Relaxed crystal structures

TiPN3 (C2/c), no spin, relaxed in r2SCAN:
{"group": "C2/c", "cell": {"a": 10.106, "b": 8.459, "c": 5.298, "beta": 112.4}, "sites": [["Ti", "4e", 0, 0.111, 0.25], ["Ti", "4e", 0, 0.7248, 0.25], ["P", "8f", 0.2095, 0.4153, 0.1961], ["N", "8f", 0.1174, 0.0991, 0.6614], ["N", "8f", 0.1168, 0.2552, 0.1589], ["N", "8f", 0.1542, 0.4579, 0.8697]]}

Ba3Ti3O6(BO3)2 (P31m), no spin, relaxed in r2SCAN:
{"group": "P31m", "cell": {"a": 8.761, "c": 3.881}, "sites": [["Ba", "3c", 0.4018, 0, 0], ["Ti", "3c", 0.7647, 0, 0.5233], ["B", "2b", "1/3", "2/3", 0.4878], ["O", "3c", 0.7376, 0, 0.9831], ["O", "3c", 0.1873, 0, 0.494], ["O", "6d", 0.1837, 0.6787, 0.4857]]}
